Relaxed crystal structures

CaFeSi2O6 (C2/c), relaxed in r2SCAN:
{"group": "C2/c", "cell": {"a": 9.858, "b": 8.978, "c": 5.232, "beta": 104.37}, "sites": [["Ca", "4e", 0, 0.1995, 0.25], ["Fe", "4e", 0, 0.5885, 0.25], ["Si", "8f", 0.2114, 0.0936, 0.7671], ["O", "8f", 0.1206, 0.408, 0.1543], ["O", "8f", 0.1354, 0.2479, 0.676], ["O", "8f", 0.1495, 0.0205, 0.0085]]}

Ca2FeSbO6 (P21/m), relaxed in r2SCAN:
{"group": "P2_1/m", "cell": {"a": 5.436, "b": 7.697, "c": 5.593, "beta": 90}, "sites": [["Ca", "2e", 0.0169, 0.25, 0.5649], ["Ca", "2e", 0.4951, 0.25, 0.0424], ["Fe", "2a", 0, 0, 0], ["Sb", "2d", 0.5, 0, 0.5], ["O", "2e", 0.6007, 0.25, 0.4685], ["O", "2e", 0.9201, 0.25, 0.9757], ["O", "4f", 0.2087, 0.0472, 0.3025], ["O", "4f", 0.3052, 0.0484, 0.7894]]}

Ca2FeTaO6 (P21/m), relaxed in r2SCAN:
{"group": "P2_1/m", "cell": {"a": 5.43, "b": 7.707, "c": 5.598, "beta": 90.22}, "sites": [["Ca", "2e", 0.0128, 0.25, 0.4355], ["Ca", "2e", 0.4924, 0.25, 0.9585], ["Fe", "2a", 0, 0, 0], ["Ta", "2d", 0.5, 0, 0.5], ["O", "2e", 0.5927, 0.25, 0.5285], ["O", "2e", 0.9147, 0.25, 0.0257], ["O", "4f", 0.2083, 0.0455, 0.6972], ["O", "4f", 0.3041, 0.0476, 0.2102]]}

Ca2LaFe2GaO8 (Pm), relaxed in r2SCAN:
{"group": "Pm", "cell": {"a": 5.473, "b": 11.208, "c": 5.559, "beta": 90.04}, "sites": [["Ca", "2c", 0, 0.315, 0], ["Ca", "2c", 0.4996, 0.3153, 0.4559], ["La", "1a", 0.0526, 0, 0.9833], ["La", "1a", 0.5514, 0, 0.4695], ["Fe", "1b", 0.4763, 0.5, 0.9129], ["Fe", "1b", 0.9759, 0.5, 0.5425], ["Fe", "2c", 0.029, 0.1772, 0.488], ["Ga", "2c", 0.5297, 0.1758, 0.9704], ["O", "1a", 0.0254, 0, 0.5438], ["O", "1a", 0.5226, 0, 0.9034], ["O", "1b", 0.1351, 0.5, 0.8476], ["O", "1b", 0.634, 0.5, 0.6073], ["O", "2c", 0.0606, 0.3574, 0.4019], ["O", "2c", 0.2556, 0.2004, 0.7567], ["O", "2c", 0.3041, 0.1501, 0.2446], ["O", "2c", 0.5616, 0.3566, 0.0545], ["O", "2c", 0.7519, 0.1999, 0.7021], ["O", "2c", 0.8004, 0.1497, 0.2027]]}

Ca3Fe2Re2O12 (P1), relaxed in r2SCAN:
{"group": "P1", "cell": {"a": 5.341, "b": 5.441, "c": 7.649, "alpha": 90.06, "beta": 90.13, "gamma": 89.4}, "sites": [["Ca", "1a", 0, 0, 0], ["Ca", "1a", 0.013, 0.0895, 0.5023], ["Ca", "1a", 0.5196, 0.4928, 0.0023], ["Fe", "1a", 0.0086, 0.5437, 0.7466], ["Fe", "1a", 0.5075, 0.0348, 0.2546], ["Re", "1a", 0.0117, 0.5467, 0.2584], ["Re", "1a", 0.5031, 0.0367, 0.743], ["O", "1a", 0.089, 0.5582, 0.0074], ["O", "1a", 0.195, 0.8403, 0.2818], ["O", "1a", 0.2114, 0.8478, 0.7203], ["O", "1a", 0.2869, 0.3395, 0.2848], ["O", "1a", 0.3006, 0.3171, 0.7134], ["O", "1a", 0.4329, 0.0646, 0.9942], ["O", "1a", 0.5799, 0.019, 0.508], ["O", "1a", 0.7078, 0.7638, 0.8005], ["O", "1a", 0.7292, 0.7488, 0.2005], ["O", "1a", 0.7907, 0.2425, 0.7866], ["O", "1a", 0.8083, 0.2615, 0.2121], ["O", "1a", 0.9392, 0.5353, 0.4921]]}

CaFeF5 (P21/c), relaxed in r2SCAN:
{"group": "P2_1/c", "cell": {"a": 5.494, "b": 10.103, "c": 7.591, "beta": 109.79}, "sites": [["Ca", "4e", 0.0311, 0.0203, 0.2552], ["Fe", "4e", 0.3932, 0.2458, 0.6], ["F", "4e", 0.1035, 0.1196, 0.555], ["F", "4e", 0.1427, 0.1117, 0.0036], ["F", "4e", 0.3271, 0.6397, 0.3615], ["F", "4e", 0.3461, 0.2031, 0.3369], ["F", "4e", 0.3877, 0.6006, 0.8097]]}
